Relaxed structures: F-43m BeS(110) on R-3c Al2O3(0001)

5 cells of BeS(110) on 4 of Al2O3(0001), with [001] along [1-210]; the film is strained by −2.4% and −4.3% in the plane and +1.7% along its normal. The learned potential PET-MAD placed the film on the substrate, for up to three pairs of terminations. DFT then relaxed up to 6 Å on each side of the interface, with the rest of the substrate held and the rest of the film rigid, and the same atoms of each slab alone.

The interface (64 Al, 55 Be, 96 O and 55 S atoms), relaxed in r2SCAN+rVV10:
270
Lattice="4.7491 0 0 0 16.4512 0 0 0 50.4" pbc="T T F"
Al 0.001 2.742 7.408
Al 2.375 6.855 7.408
Al 0.001 10.968 7.408
Al 2.375 15.081 7.408
O 3.249 0.062 7.601
O 0.804 1.268 7.601
O 3.071 2.781 7.6
O 0.875 4.175 7.601
O 3.178 5.381 7.601
O 0.697 6.894 7.6
O 3.249 8.288 7.601
O 0.804 9.494 7.601
O 3.071 11.007 7.6
O 0.875 12.4 7.601
O 3.178 13.606 7.601
O 0.697 15.12 7.6
Al 2.375 1.37 8.483
Al 0 5.483 8.483
Al 2.375 9.595 8.483
Al 0 13.708 8.483
Al 0 0 8.747
Al 2.375 4.112 8.747
Al 0 8.225 8.747
Al 2.375 12.338 8.747
O 1.637 0.089 9.748
O 3.853 1.371 9.748
O 1.634 2.649 9.747
O 4.012 4.202 9.748
O 1.478 5.484 9.748
O 4.009 6.762 9.747
O 1.637 8.315 9.748
O 3.853 9.596 9.748
O 1.634 10.875 9.747
O 4.012 12.427 9.748
O 1.478 13.709 9.748
O 4.009 14.988 9.747
Al 0 2.741 10.622
Al 2.375 6.854 10.622
Al 0 10.967 10.622
Al 2.375 15.079 10.622
Al 2.374 1.371 11.079
Al 0 5.484 11.079
Al 2.374 9.597 11.079
Al 0 13.709 11.079
O 0.727 1.482 11.925
O 3.295 2.742 11.925
O 0.727 4.001 11.925
O 3.102 5.595 11.925
O 0.92 6.855 11.925
O 3.102 8.114 11.925
O 0.727 9.708 11.925
O 3.295 10.967 11.925
O 0.727 12.227 11.925
O 3.102 13.821 11.925
O 0.92 15.08 11.925
O 3.102 16.34 11.925
Al 0 0 12.763
Al 2.375 4.113 12.763
Al 0 8.226 12.763
Al 2.375 12.338 12.763
Al 0 2.742 13.245
Al 2.375 6.855 13.245
Al 0 10.967 13.245
Al 2.375 15.08 13.245
O 1.454 0 14.083
O 4.022 1.26 14.083
O 1.647 2.853 14.083
O 3.829 4.113 14.083
O 1.647 5.372 14.083
O 4.022 6.966 14.083
O 1.454 8.226 14.083
O 4.022 9.485 14.083
O 1.647 11.079 14.083
O 3.829 12.338 14.083
O 1.647 13.598 14.083
O 4.022 15.192 14.083
Al 2.375 1.371 14.921
Al 0 5.484 14.921
Al 2.375 9.596 14.921
Al 0 13.709 14.921
Al 0 0 15.404
Al 2.375 4.113 15.404
Al 0 8.226 15.404
Al 2.375 12.338 15.404
O 3.102 0.111 16.242
O 0.92 1.371 16.242
O 3.102 2.631 16.242
O 0.727 4.224 16.242
O 3.295 5.484 16.242
O 0.727 6.743 16.242
O 3.102 8.337 16.242
O 0.92 9.596 16.242
O 3.102 10.856 16.242
O 0.727 12.45 16.242
O 3.295 13.709 16.242
O 0.727 14.969 16.242
Al 0 2.742 17.08
Al 2.375 6.855 17.08
Al 0 10.967 17.08
Al 2.375 15.08 17.08
Al 2.375 1.371 17.563
Al 0 5.484 17.563
Al 2.375 9.596 17.563
Al 0 13.709 17.563
O 4.022 1.482 18.401
O 1.454 2.742 18.401
O 4.022 4.001 18.401
O 1.647 5.595 18.401
O 3.829 6.855 18.401
O 1.647 8.114 18.401
O 4.022 9.708 18.401
O 1.454 10.967 18.401
O 4.022 12.227 18.401
O 1.647 13.821 18.401
O 3.829 15.08 18.401
O 1.647 16.34 18.401
Al 2.368 4.129 19.231
Al 0.006 8.247 19.248
Al 4.743 16.435 19.246
Al 2.378 12.33 19.251
Al 4.747 2.751 19.703
Al 2.396 6.874 19.713
Al 4.749 10.969 19.709
Al 2.359 15.058 19.735
O 0.897 4.124 20.528
O 0.742 6.959 20.511
O 3.256 0.037 20.595
O 0.668 1.251 20.557
O 3.155 2.835 20.624
O 3.155 5.322 20.599
O 3.292 8.224 20.557
O 0.732 9.498 20.575
O 3.115 11.049 20.578
O 0.894 12.344 20.564
O 3.12 13.607 20.555
O 0.718 15.215 20.601
Al 2.285 1.379 21.36
Al 0.068 5.566 21.43
Al 2.359 9.557 21.585
Al 4.728 13.72 21.585
Al 2.361 12.34 21.835
Al 4.714 0.001 21.911
Al 2.387 4.072 21.862
Al 4.719 8.193 21.864
O 1.573 2.626 22.499
O 1.444 5.358 22.628
O 3.98 6.722 22.655
O 1.569 8.228 22.659
O 3.87 9.508 22.74
O 1.669 10.906 22.688
O 3.935 12.434 22.719
O 1.484 13.675 22.658
O 3.992 15.047 22.726
O 1.658 0.17 22.761
Al 4.744 10.955 22.879
O 3.904 1.285 23.071
Al 2.311 6.772 23.185
Al 2.335 15.01 23.265
O 3.755 4.008 23.367
Al 0.181 2.688 23.514
Be 2.554 1.022 23.922
Be 3.083 4.214 24.786
S 1.802 2.588 25.233
S 2.258 6.02 25.381
S 2.341 15.768 25.401
S 2.184 9.235 25.507
S 2.209 12.489 25.497
Be 3.279 14.098 25.938
Be 3.247 7.649 25.977
Be 3.152 10.857 26.036
S 4.522 4.235 27.067
S 4.544 0.977 27.185
Be 0.993 2.578 27.229
Be 1.02 5.817 27.213
Be 1.06 15.891 27.237
S 4.677 7.552 27.332
Be 1.134 9.203 27.293
S 4.669 10.854 27.334
Be 1.141 12.509 27.282
S 4.694 14.154 27.321
Be 3.506 0.991 28.948
Be 3.492 4.24 28.916
S 2.237 2.625 28.952
S 2.235 5.884 28.951
Be 3.458 7.525 29.043
S 2.274 9.199 29.029
S 2.276 12.498 29.024
Be 3.476 14.17 29.035
S 2.254 15.798 28.979
Be 3.48 10.852 29.055
S 4.633 0.975 30.742
Be 1.108 2.619 30.742
S 4.633 4.266 30.742
Be 1.108 5.91 30.742
S 4.633 7.556 30.742
Be 1.108 9.2 30.742
S 4.633 10.846 30.742
Be 1.108 12.49 30.742
S 4.633 14.136 30.742
Be 1.108 15.78 30.742
Be 3.482 0.974 32.491
S 2.259 2.621 32.491
Be 3.482 4.264 32.491
S 2.259 5.911 32.491
Be 3.482 7.555 32.491
S 2.259 9.201 32.491
Be 3.482 10.845 32.491
S 2.259 12.491 32.491
Be 3.482 14.135 32.491
S 2.259 15.782 32.491
S 4.633 0.975 34.241
Be 1.108 2.619 34.24
S 4.633 4.266 34.241
Be 1.108 5.91 34.24
S 4.633 7.556 34.241
Be 1.108 9.2 34.24
S 4.633 10.846 34.241
Be 1.108 12.49 34.24
S 4.633 14.136 34.241
Be 1.108 15.78 34.24
Be 3.482 0.974 35.99
S 2.259 2.621 35.99
Be 3.482 4.264 35.99
S 2.259 5.911 35.99
Be 3.482 7.555 35.99
S 2.259 9.201 35.99
Be 3.482 10.845 35.99
S 2.259 12.491 35.99
Be 3.482 14.135 35.99
S 2.259 15.782 35.99
S 4.633 0.975 37.74
Be 1.108 2.619 37.739
S 4.633 4.266 37.74
Be 1.108 5.91 37.739
S 4.633 7.556 37.74
Be 1.108 9.2 37.739
S 4.633 10.846 37.74
Be 1.108 12.49 37.739
S 4.633 14.136 37.74
Be 1.108 15.78 37.739
Be 3.479 0.973 39.459
S 2.25 2.619 39.497
Be 3.479 4.264 39.459
S 2.25 5.909 39.497
Be 3.479 7.554 39.459
S 2.25 9.2 39.497
Be 3.479 10.844 39.459
S 2.25 12.49 39.497
Be 3.479 14.134 39.459
S 2.25 15.78 39.497
S 4.633 0.973 41.207
S 4.633 4.263 41.207
S 4.633 7.554 41.207
S 4.633 10.844 41.207
S 4.633 14.134 41.207
Be 1.109 2.617 41.283
Be 1.109 5.907 41.283
Be 1.109 9.197 41.283
Be 1.109 12.488 41.283
Be 1.109 15.778 41.283
Be 3.136 0.972 42.572
Be 3.136 4.262 42.572
Be 3.136 7.552 42.572
Be 3.136 10.843 42.572
Be 3.136 14.133 42.572
S 2.169 2.617 43.088
S 2.169 5.907 43.088
S 2.169 9.197 43.088
S 2.169 12.487 43.088
S 2.169 15.778 43.088

The strained slab of F-43m BeS(110) alone (55 Be and 55 S atoms), relaxed in r2SCAN+rVV10:
110
Lattice="4.7491 0 0 0 16.4512 0 0 0 30.72" pbc="T T F"
S 2.128 2.648 6.5
S 2.128 5.94 6.501
S 2.128 9.231 6.5
S 2.128 12.521 6.5
S 2.127 15.81 6.499
Be 3.11 1.004 6.999
Be 3.11 4.294 6.999
Be 3.11 7.585 6.999
Be 3.11 10.876 6.999
Be 3.11 14.166 6.999
Be 1.063 2.649 8.304
Be 1.062 5.94 8.304
Be 1.062 9.23 8.304
Be 1.063 12.521 8.304
Be 1.063 15.81 8.303
S 4.582 1.004 8.389
S 4.582 4.294 8.389
S 4.582 7.585 8.39
S 4.582 10.876 8.389
S 4.582 14.166 8.389
Be 3.424 1.004 10.137
S 2.197 2.649 10.104
Be 3.424 4.294 10.137
S 2.197 5.939 10.104
Be 3.424 7.585 10.137
S 2.197 9.23 10.104
Be 3.424 10.875 10.137
S 2.197 12.52 10.104
Be 3.425 14.165 10.136
S 2.196 15.81 10.104
S 4.582 1.004 11.861
Be 1.057 2.648 11.861
S 4.582 4.294 11.861
Be 1.057 5.938 11.861
S 4.582 7.585 11.861
Be 1.057 9.229 11.861
S 4.582 10.875 11.861
Be 1.057 12.519 11.861
S 4.582 14.165 11.861
Be 1.057 15.809 11.861
Be 3.431 1.003 13.61
S 2.208 2.649 13.61
Be 3.431 4.293 13.61
S 2.208 5.94 13.61
Be 3.431 7.583 13.61
S 2.208 9.23 13.61
Be 3.431 10.874 13.61
S 2.208 12.52 13.61
Be 3.431 14.164 13.61
S 2.208 15.81 13.61
S 4.582 1.004 15.36
Be 1.057 2.648 15.36
S 4.582 4.294 15.36
Be 1.057 5.938 15.36
S 4.582 7.585 15.36
Be 1.057 9.229 15.36
S 4.582 10.875 15.36
Be 1.057 12.519 15.36
S 4.582 14.165 15.36
Be 1.057 15.809 15.36
Be 3.431 1.003 17.109
S 2.208 2.649 17.109
Be 3.431 4.293 17.109
S 2.208 5.94 17.109
Be 3.431 7.583 17.109
S 2.208 9.23 17.109
Be 3.431 10.874 17.109
S 2.208 12.52 17.109
Be 3.431 14.164 17.109
S 2.208 15.81 17.109
S 4.582 1.004 18.859
Be 1.057 2.648 18.858
S 4.582 4.294 18.859
Be 1.057 5.938 18.858
S 4.582 7.585 18.859
Be 1.057 9.229 18.858
S 4.582 10.875 18.859
Be 1.057 12.519 18.858
S 4.582 14.165 18.859
Be 1.057 15.809 18.858
Be 3.428 1.002 20.578
S 2.199 2.648 20.616
Be 3.428 4.292 20.578
S 2.199 5.938 20.616
Be 3.428 7.583 20.578
S 2.199 9.229 20.616
Be 3.428 10.873 20.578
S 2.199 12.519 20.616
Be 3.428 14.163 20.578
S 2.199 15.809 20.616
S 4.582 1.002 22.326
S 4.582 4.292 22.326
S 4.582 7.582 22.326
S 4.582 10.873 22.326
S 4.582 14.163 22.326
Be 1.058 2.646 22.402
Be 1.058 5.936 22.402
Be 1.058 9.226 22.402
Be 1.058 12.516 22.402
Be 1.058 15.807 22.402
Be 3.085 1.001 23.691
Be 3.085 4.291 23.691
Be 3.085 7.581 23.691
Be 3.085 10.871 23.691
Be 3.085 14.162 23.691
S 2.118 2.646 24.208
S 2.118 5.936 24.208
S 2.118 9.226 24.208
S 2.118 12.516 24.208
S 2.118 15.806 24.208
